Relaxed structures: F-43m VFeSb(110) on P63mc PbI2(0001) [4H polytype]

4 cells of VFeSb(110) on 5 of PbI2(0001), with [1-10] along [1-100]; the film is strained by −0.5% and −2.5% in the plane and +2.1% along its normal. The learned potential PET-MAD placed the film on the substrate, for up to three pairs of terminations. DFT then relaxed up to 6 Å on each side of the interface, with the rest of the substrate held and the rest of the film rigid, and the same atoms of each slab alone.

The interface (44 Fe, 40 I, 20 Pb, 44 Sb and 44 V atoms), relaxed in r2SCAN+rVV10:
192
Lattice="0 7.915 0 -11.4243 -3.9575 0 0 0 64" pbc="T T F"
I -6.857 -1.323 7.442
I -9.142 2.634 7.442
I -4.572 2.634 7.442
I -0.002 2.634 7.442
I -2.287 6.591 7.442
Pb -9.14 -2.643 9.327
Pb -6.855 1.314 9.327
Pb -2.286 1.314 9.327
Pb -4.57 5.272 9.327
Pb -0.001 5.272 9.327
I -9.143 -0.005 11.205
I -4.574 -0.005 11.205
I -6.858 3.953 11.205
I -2.289 3.953 11.205
I -0.004 7.91 11.205
I -9.139 -2.638 14.533
I -6.855 1.319 14.533
I -2.285 1.319 14.533
I -4.57 5.277 14.533
I 0 5.277 14.533
Pb -6.855 -1.319 16.416
Pb -9.139 2.638 16.416
Pb -4.57 2.638 16.416
Pb 0 2.638 16.416
Pb -2.285 6.596 16.416
I -9.139 0 18.296
I -4.57 0 18.296
I 0 0 18.296
I -6.855 3.957 18.296
I -2.285 3.958 18.296
I -6.855 -1.319 21.594
I -9.139 2.638 21.594
I -4.57 2.638 21.594
I 0 2.638 21.594
I -2.285 6.596 21.594
Pb -9.139 -2.638 23.476
Pb -6.855 1.319 23.476
Pb -2.285 1.319 23.476
Pb -4.57 5.277 23.476
Pb 0 5.277 23.476
I -9.139 0 25.357
I -4.57 0 25.357
I 0 0 25.357
I -6.855 3.957 25.357
I -2.285 3.958 25.357
I -4.315 2.702 28.597
I -7.182 -1.531 28.707
I -2.616 6.423 28.674
I -11.383 -0.909 28.969
I -8.761 2.406 29.331
Pb -4.727 0.095 30.155
Pb -2.326 3.853 30.628
Pb -10.609 -3.479 30.757
Pb -6.942 4.216 30.97
Pb -8.454 -0.965 31.656
I -2.35 0.942 31.879
I -5.448 -1.335 33.452
I -5.379 2.624 33.572
I -10.966 2.68 33.605
I -11.029 -1.217 33.657
Sb -8.243 0.697 35.517
Sb -2.583 0.686 35.509
Sb -8.255 4.678 35.511
Sb -2.582 4.678 35.467
V -5.349 4.657 35.648
V -11.1 -3.256 35.671
Fe -6.712 -1.272 35.671
V -11.096 0.719 35.692
V -5.348 0.685 35.677
Fe -6.776 2.691 35.71
Fe -1.079 2.68 35.747
Fe -1.027 6.645 35.721
Fe -9.639 -3.245 37.604
V -8.211 -1.272 37.598
Fe -9.643 0.702 37.603
Fe -3.953 0.697 37.613
V -8.209 2.69 37.595
V -2.499 2.687 37.58
Fe -3.933 4.66 37.598
V -2.49 6.633 37.593
Sb -11.081 -1.275 37.73
Sb -5.372 -1.287 37.721
Sb -11.072 2.69 37.736
Sb -5.373 2.685 37.717
Fe -6.785 -1.275 39.734
Sb -8.266 0.708 39.696
V -5.396 0.704 39.744
Sb -2.557 0.707 39.692
Fe -6.78 2.687 39.735
Fe -1.065 2.684 39.744
Sb -8.268 4.662 39.697
V -5.396 4.659 39.748
Sb -2.558 4.659 39.692
Fe -1.069 6.64 39.741
V -11.111 -3.251 39.756
V -11.11 0.704 39.754
Fe -9.632 -3.253 41.785
Sb -11.117 -1.275 41.784
V -8.249 -1.273 41.784
Sb -5.405 -1.275 41.784
Fe -9.632 0.705 41.785
Fe -3.919 0.705 41.785
Sb -11.117 2.683 41.784
V -8.249 2.684 41.784
Sb -5.405 2.683 41.784
V -2.537 2.684 41.784
Fe -3.919 4.662 41.785
V -2.537 6.641 41.784
V -11.105 -3.252 43.855
Fe -6.776 -1.274 43.856
V -11.105 0.705 43.855
Sb -8.261 0.704 43.855
V -5.393 0.705 43.855
Sb -2.549 0.704 43.855
Fe -6.776 2.683 43.856
Fe -1.063 2.683 43.856
Sb -8.261 4.661 43.855
V -5.393 4.663 43.855
Sb -2.549 4.661 43.855
Fe -1.063 6.641 43.856
Fe -9.632 -3.253 45.927
Sb -11.117 -1.275 45.926
V -8.249 -1.273 45.927
Sb -5.405 -1.275 45.926
Fe -9.632 0.705 45.927
Fe -3.919 0.705 45.927
Sb -11.117 2.683 45.926
V -8.249 2.684 45.927
Sb -5.405 2.683 45.926
V -2.537 2.684 45.927
Fe -3.919 4.662 45.927
V -2.537 6.641 45.927
V -11.105 -3.252 47.998
Fe -6.776 -1.274 47.998
V -11.105 0.705 47.998
Sb -8.261 0.704 47.997
V -5.393 0.705 47.998
Sb -2.549 0.704 47.997
Fe -6.776 2.683 47.998
Fe -1.063 2.683 47.998
Sb -8.261 4.661 47.997
V -5.393 4.663 47.998
Sb -2.549 4.661 47.997
Fe -1.063 6.641 47.998
Fe -9.632 -3.253 50.069
Sb -11.117 -1.275 50.069
V -8.249 -1.273 50.069
Sb -5.405 -1.275 50.069
Fe -9.632 0.705 50.069
Fe -3.919 0.705 50.069
Sb -11.117 2.683 50.069
V -8.249 2.684 50.069
Sb -5.405 2.683 50.069
V -2.537 2.684 50.069
Fe -3.919 4.662 50.069
V -2.537 6.641 50.069
V -11.146 -3.252 52.089
Fe -6.819 -1.277 52.069
V -11.146 0.706 52.089
V -5.433 0.706 52.089
Fe -6.819 2.681 52.069
Fe -1.107 2.681 52.069
V -5.433 4.663 52.089
Fe -1.107 6.638 52.069
Sb -8.306 0.703 52.186
Sb -2.593 0.703 52.186
Sb -8.306 4.66 52.186
Sb -2.593 4.66 52.186
Sb -11.147 -1.273 54.106
Sb -5.435 -1.273 54.106
Sb -11.147 2.684 54.106
Sb -5.435 2.684 54.106
Fe -9.715 -3.252 54.239
Fe -9.715 0.705 54.239
Fe -4.003 0.705 54.239
Fe -4.003 4.662 54.239
V -8.278 -1.274 54.324
V -8.278 2.684 54.324
V -2.566 2.684 54.324
V -2.566 6.641 54.324
V -11.27 -3.25 56.064
Fe -6.89 -1.276 56.058
V -11.27 0.708 56.064
V -5.558 0.708 56.064
Fe -6.89 2.682 56.058
Fe -1.178 2.682 56.058
V -5.558 4.665 56.064
Fe -1.178 6.639 56.058
Sb -8.459 0.703 56.486
Sb -2.747 0.703 56.486
Sb -8.459 4.66 56.486
Sb -2.747 4.66 56.486

The strained slab of F-43m VFeSb(110) alone (44 Fe, 44 Sb and 44 V atoms), relaxed in r2SCAN+rVV10:
132
Lattice="0 7.915 0 -11.4243 -3.9575 0 0 0 34.56" pbc="T T F"
Sb -8.346 0.707 6.694
Sb -2.634 0.707 6.694
Sb -8.346 4.664 6.695
Sb -2.634 4.664 6.694
Fe -6.759 -1.272 7.138
Fe -6.757 2.685 7.137
Fe -1.046 2.685 7.138
Fe -1.046 6.642 7.137
V -11.088 -3.251 7.161
V -11.088 0.707 7.161
V -5.376 0.707 7.161
V -5.376 4.663 7.161
Fe -9.579 -3.251 8.94
V -8.099 -1.272 8.901
Fe -9.579 0.707 8.941
Fe -3.867 0.707 8.941
V -8.1 2.685 8.902
V -2.387 2.685 8.901
Fe -3.867 4.664 8.941
V -2.388 6.643 8.902
Sb -10.991 -1.272 9.104
Sb -5.279 -1.272 9.104
Sb -10.992 2.685 9.104
Sb -5.28 2.685 9.104
Sb -8.183 0.706 11.033
Sb -2.471 0.707 11.033
Sb -8.183 4.664 11.033
Sb -2.471 4.664 11.033
V -11.022 -3.251 11.115
Fe -6.691 -1.272 11.109
V -11.022 0.706 11.115
V -5.31 0.706 11.115
Fe -6.692 2.685 11.11
Fe -0.979 2.685 11.109
V -5.31 4.664 11.115
Fe -0.979 6.643 11.11
Fe -9.533 -3.251 13.14
Sb -11.018 -1.273 13.139
V -8.15 -1.272 13.139
Sb -5.306 -1.273 13.139
Fe -9.533 0.706 13.14
Fe -3.821 0.706 13.14
Sb -11.018 2.684 13.139
V -8.15 2.686 13.139
Sb -5.306 2.684 13.139
V -2.438 2.686 13.139
Fe -3.821 4.664 13.14
V -2.438 6.643 13.139
V -11.006 -3.251 15.21
Fe -6.677 -1.272 15.211
V -11.006 0.707 15.21
Sb -8.162 0.705 15.21
V -5.294 0.707 15.21
Sb -2.45 0.705 15.21
Fe -6.677 2.685 15.211
Fe -0.965 2.685 15.211
Sb -8.162 4.663 15.21
V -5.294 4.664 15.21
Sb -2.45 4.663 15.21
Fe -0.965 6.643 15.211
Fe -9.533 -3.251 17.282
Sb -11.018 -1.273 17.281
V -8.15 -1.272 17.282
Sb -5.306 -1.273 17.281
Fe -9.533 0.706 17.282
Fe -3.821 0.706 17.282
Sb -11.018 2.684 17.281
V -8.15 2.686 17.282
Sb -5.306 2.684 17.281
V -2.438 2.686 17.282
Fe -3.821 4.664 17.282
V -2.438 6.643 17.282
V -11.006 -3.251 19.353
Fe -6.677 -1.272 19.353
V -11.006 0.707 19.353
Sb -8.162 0.705 19.352
V -5.294 0.707 19.353
Sb -2.45 0.705 19.352
Fe -6.677 2.685 19.353
Fe -0.965 2.685 19.353
Sb -8.162 4.663 19.352
V -5.294 4.664 19.353
Sb -2.45 4.663 19.352
Fe -0.965 6.643 19.353
Fe -9.533 -3.251 21.424
Sb -11.018 -1.273 21.424
V -8.15 -1.272 21.424
Sb -5.306 -1.273 21.424
Fe -9.533 0.706 21.424
Fe -3.821 0.706 21.424
Sb -11.018 2.684 21.424
V -8.15 2.686 21.424
Sb -5.306 2.684 21.424
V -2.438 2.686 21.424
Fe -3.821 4.664 21.424
V -2.438 6.643 21.424
V -11.047 -3.25 23.444
Fe -6.72 -1.275 23.424
V -11.047 0.707 23.444
V -5.335 0.707 23.444
Fe -6.72 2.683 23.424
Fe -1.008 2.683 23.424
V -5.335 4.665 23.444
Fe -1.008 6.64 23.424
Sb -8.207 0.704 23.541
Sb -2.495 0.704 23.541
Sb -8.207 4.662 23.541
Sb -2.495 4.662 23.541
Sb -11.049 -1.272 25.461
Sb -5.337 -1.272 25.461
Sb -11.049 2.686 25.461
Sb -5.337 2.686 25.461
Fe -9.616 -3.251 25.593
Fe -9.616 0.707 25.593
Fe -3.904 0.707 25.593
Fe -3.904 4.664 25.593
V -8.179 -1.272 25.678
V -8.179 2.686 25.678
V -2.467 2.686 25.678
V -2.467 6.643 25.678
V -11.171 -3.248 27.419
Fe -6.791 -1.274 27.413
V -11.171 0.709 27.419
V -5.459 0.71 27.419
Fe -6.791 2.684 27.413
Fe -1.079 2.684 27.413
V -5.459 4.667 27.419
Fe -1.079 6.641 27.413
Sb -8.36 0.704 27.841
Sb -2.648 0.704 27.841
Sb -8.36 4.662 27.841
Sb -2.648 4.662 27.841
